Relaxed structures: Fd-3m La2Hf2O7(110) on I-42d CuGaS2(110)

1 cell of La2Hf2O7(110) on 2 of CuGaS2(110), with [1-10] along [1-10]; the film is strained by −1.2% and −2.5% in the plane and +1.6% along its normal. The learned potential PET-MAD placed the film on the substrate, for up to three pairs of terminations. DFT then relaxed up to 6 Å on each side of the interface, with the rest of the substrate held and the rest of the film rigid, and the same atoms of each slab alone.

The interface (24 Cu, 24 Ga, 20 Hf, 20 La, 70 O and 48 S atoms), relaxed in r2SCAN+rVV10:
206
Lattice="4.3727 6.0972 0 -8.5019 6.0972 0 0 0 56" pbc="T T F"
S -3.189 2.337 6.725
S -5.254 8.434 6.725
S -7.486 5.406 7.05
S -1.048 5.406 7.05
Cu -1.369 3.237 7.579
Ga -5.573 6.471 7.57
Ga 0.864 6.471 7.57
Cu -3.434 9.334 7.579
Cu -6.149 8.968 8.747
Cu 0.289 8.968 8.747
S -4.242 5.25 8.925
S 2.195 5.25 8.925
Ga -2.126 6.092 8.922
Ga 4.312 6.092 8.922
S 0.088 2.283 8.957
S -1.976 8.38 8.957
S -3.174 2.287 10.791
Ga -1.013 3.061 10.801
S -7.455 5.346 10.809
S -1.018 5.346 10.809
Cu -5.294 6.093 10.787
Cu 1.143 6.093 10.787
S -5.239 8.384 10.791
Ga -3.078 9.158 10.801
Cu 0 0 12.677
S 0.029 2.285 12.679
Ga -4.251 3.049 12.677
Ga 2.186 3.049 12.677
S -4.22 5.337 12.675
S 2.218 5.337 12.675
Cu -2.065 6.097 12.677
S -2.035 8.382 12.679
S -3.187 2.288 14.555
Cu -1.032 3.049 14.553
S -1.003 5.334 14.551
Ga -5.283 6.097 14.553
Ga 1.154 6.097 14.553
S -5.252 8.385 14.555
Cu -3.097 9.146 14.553
S -3.067 11.431 14.551
Ga 0 0 16.429
S 0.031 2.288 16.427
Cu -4.251 3.049 16.429
Cu 2.186 3.049 16.429
S -4.221 5.334 16.431
S 2.216 5.334 16.431
Ga -2.065 6.097 16.429
S -2.033 8.385 16.427
Ga -1.032 3.049 18.305
S -7.438 5.337 18.306
S -1.001 5.337 18.306
Cu -5.283 6.097 18.305
Cu 1.154 6.097 18.305
S -5.254 8.382 18.303
S 1.183 8.382 18.303
Ga -3.097 9.146 18.305
Cu 0 0 20.18
S 0.029 2.285 20.182
Ga -4.251 3.049 20.18
Ga 2.186 3.049 20.18
S -4.22 5.337 20.179
S 2.218 5.337 20.179
Cu -2.065 6.097 20.18
S -2.035 8.382 20.182
S -3.187 2.288 22.058
Cu -1.032 3.049 22.056
S -1.003 5.334 22.054
Ga -5.283 6.097 22.056
Ga 1.154 6.097 22.056
S -5.252 8.385 22.058
Cu -3.097 9.146 22.056
S -3.067 11.431 22.054
S 0.007 2.291 23.902
S 2.23 5.337 23.933
Ga -8.475 6.096 23.927
Ga -2.059 6.112 23.932
S -2.01 8.386 23.913
Cu 2.167 3.042 23.965
Cu -4.228 3.053 23.963
S -4.206 5.34 23.957
Ga -1.212 3.066 25.695
S -7.286 5.306 25.721
S -5.164 8.28 25.738
S -1.029 5.337 25.828
Ga -3.025 9.118 25.831
Cu 1.167 6.039 25.858
S 1.063 8.366 25.911
Cu -5.066 5.973 26.025
Ga 1.978 3.459 26.921
Cu 4.147 6.22 27.086
S 0.128 2.285 27.427
Cu -2.189 6.079 27.627
S 2.25 5.437 27.779
S -2.189 8.391 27.77
Ga -0.052 9.216 27.856
S -4.3 5.339 28.054
O -1.184 5.694 29.403
O 0.64 8.396 29.364
La -1.168 3.16 29.906
Hf 0.687 6.346 29.964
O 0.911 4.363 30.367
O 2.629 6.902 30.411
La -2.808 6.417 31.024
O 0.488 1.93 31.387
O -2.403 4.081 31.635
O -4.96 5.745 31.742
O -2.413 8.516 31.708
O -4.937 10.43 31.724
O 0.045 6.837 31.758
La -0.345 9.417 31.774
Hf 1.796 3.397 31.902
Hf 3.878 6.325 31.9
O 0.845 4.321 33.337
O 2.727 6.954 33.349
O -7.682 5.817 33.386
O -5.832 8.375 33.365
Hf -5.66 6.308 33.587
La -3.488 9.304 33.589
Hf 0.699 6.409 33.73
La -1.599 3.532 33.779
O -5.545 4.301 34.016
O 0.555 8.414 34.015
O -3.764 6.821 34.084
O -1.153 5.875 34.21
O -0.436 2.594 35.579
La 1.786 3.269 35.65
O -2.917 4.349 35.629
O 1.435 5.893 35.601
Hf -2.523 6.399 35.637
La 3.999 6.355 35.607
O -6.374 6.833 35.614
O -2.108 8.4 35.637
Hf -0.345 9.421 35.639
O -4.554 10.14 35.581
O -5.55 4.343 37.206
O -1.251 5.873 37.207
O -3.745 6.861 37.209
O 0.553 8.393 37.207
La -1.468 3.319 37.548
Hf -5.715 6.367 37.549
Hf 0.72 6.368 37.547
La -3.531 9.415 37.549
O 0.888 4.342 37.889
O -7.687 5.877 37.892
O 2.691 6.86 37.89
O -5.884 8.393 37.892
O -0.04 2.297 39.48
Hf 1.752 3.32 39.475
O -2.513 4.069 39.477
O -5.04 5.878 39.476
La -2.498 6.366 39.477
Hf 3.939 6.367 39.476
O 0.045 6.853 39.477
O -2.484 8.666 39.477
La -0.312 9.414 39.477
O -4.957 10.439 39.474
O 0.888 4.343 41.062
O -7.689 5.873 41.063
O 2.692 6.861 41.065
O -5.885 8.393 41.062
La -1.466 3.318 41.405
Hf -5.718 6.368 41.403
Hf 0.723 6.367 41.405
La -3.532 9.416 41.404
O -5.55 4.342 41.744
O -1.25 5.877 41.748
O -3.746 6.86 41.746
O 0.553 8.393 41.747
O -0.42 2.568 43.333
La 1.752 3.317 43.332
O -2.893 4.342 43.33
O 1.398 5.878 43.332
Hf -2.498 6.367 43.332
La 3.939 6.366 43.332
O -6.392 6.853 43.333
O -2.105 8.394 43.335
Hf -0.313 9.417 43.331
O -4.578 10.166 43.332
O -5.546 4.349 44.881
O -1.242 5.851 44.888
O -3.748 6.853 44.883
O 0.581 8.39 44.884
La -1.592 3.404 45.164
Hf 0.677 6.399 45.197
Hf -5.677 6.339 45.358
La -3.494 9.392 45.365
O 0.842 4.336 45.611
O -7.683 5.866 45.641
O 2.684 6.905 45.611
O -5.867 8.394 45.643
Hf 1.742 3.449 47.115
Hf 3.814 6.342 47.117
O 0.042 6.858 47.108
O -4.863 5.757 47.174
O -2.386 8.595 47.172
O -4.95 10.439 47.227
La -4.702 3.376 47.325
O -2.298 3.912 47.251
La -2.552 6.364 47.311
O 0.339 2.03 47.553
O 0.952 4.408 48.717
O 2.651 6.779 48.717
Hf 0.579 6.473 48.934
La -1.297 3.209 49.1
O -1.309 5.752 49.292
O 0.646 8.488 49.301

The strained slab of Fd-3m La2Hf2O7(110) alone (20 Hf, 20 La and 70 O atoms), relaxed in r2SCAN+rVV10:
110
Lattice="4.3727 6.0972 0 -8.5019 6.0972 0 0 0 33.6" pbc="T T F"
O -1.283 5.733 6.974
O 0.679 8.473 6.972
La -1.275 3.192 7.166
Hf 0.602 6.457 7.331
O 0.969 4.392 7.542
O 2.674 6.772 7.543
O 0.372 2.006 8.689
O -2.282 3.908 9.026
La -2.496 6.341 8.968
La -0.283 9.428 8.963
O -4.832 5.738 9.081
O -2.37 8.587 9.061
O -4.959 10.446 9.052
Hf 1.74 3.443 9.156
Hf 3.821 6.346 9.156
O 0.072 6.837 9.156
O 0.826 4.326 10.647
O -7.672 5.866 10.618
O 2.692 6.928 10.647
O -5.864 8.385 10.618
Hf -5.653 6.325 10.862
La -3.494 9.394 10.858
La -1.583 3.406 11.143
Hf 0.691 6.393 11.105
O -5.561 4.348 11.382
O -1.243 5.878 11.387
O -3.75 6.871 11.382
O 0.558 8.389 11.386
O -0.396 2.555 12.938
La 1.814 3.245 12.939
O 1.432 5.862 12.933
La 4.033 6.338 12.938
O -6.366 6.837 12.922
O -4.538 10.142 12.898
O -2.894 4.346 12.952
Hf -2.524 6.4 12.952
O -2.087 8.384 12.971
Hf -0.348 9.435 12.95
O -5.543 4.342 14.527
O -1.245 5.872 14.528
O -3.739 6.859 14.53
O 0.559 8.392 14.528
La -1.462 3.317 14.869
Hf -5.709 6.365 14.87
Hf 0.726 6.367 14.869
La -3.525 9.414 14.87
O 0.894 4.34 15.21
O -7.681 5.876 15.213
O 2.698 6.859 15.211
O -5.878 8.391 15.213
O -0.034 2.296 16.801
Hf 1.758 3.318 16.796
O -2.507 4.068 16.798
O -5.033 5.877 16.797
La -2.492 6.365 16.798
Hf 3.945 6.366 16.797
O 0.051 6.851 16.798
O -2.478 8.664 16.798
La -0.306 9.412 16.798
O -4.951 10.438 16.795
O 0.894 4.342 18.383
O -7.683 5.872 18.384
O 2.699 6.859 18.386
O -5.879 8.392 18.383
La -1.46 3.317 18.726
Hf -5.712 6.367 18.724
Hf 0.729 6.365 18.726
La -3.526 9.415 18.725
O -5.544 4.34 19.065
O -1.244 5.876 19.069
O -3.74 6.859 19.067
O 0.559 8.391 19.068
O -0.414 2.567 20.654
La 1.759 3.315 20.654
O -2.887 4.34 20.651
O 1.404 5.877 20.653
Hf -2.492 6.366 20.653
La 3.945 6.365 20.653
O -6.386 6.851 20.654
O -2.099 8.393 20.656
Hf -0.307 9.416 20.652
O -4.572 10.165 20.654
O -5.539 4.348 22.202
O -1.236 5.849 22.209
O -3.742 6.852 22.204
O 0.587 8.389 22.205
La -1.586 3.403 22.486
Hf 0.683 6.397 22.518
Hf -5.671 6.338 22.679
La -3.488 9.391 22.686
O 0.848 4.334 22.933
O 2.69 6.904 22.932
O -7.677 5.865 22.962
O -5.861 8.392 22.965
Hf 1.749 3.447 24.436
Hf 3.821 6.34 24.438
O 0.048 6.857 24.429
O -4.857 5.756 24.495
O -2.38 8.594 24.493
O -4.944 10.438 24.548
La -4.695 3.375 24.646
O -2.292 3.911 24.572
La -2.546 6.362 24.632
O 0.345 2.028 24.874
O 0.958 4.407 26.038
O 2.657 6.777 26.038
Hf 0.585 6.471 26.255
La -1.291 3.207 26.421
O -1.303 5.75 26.613
O 0.652 8.486 26.622
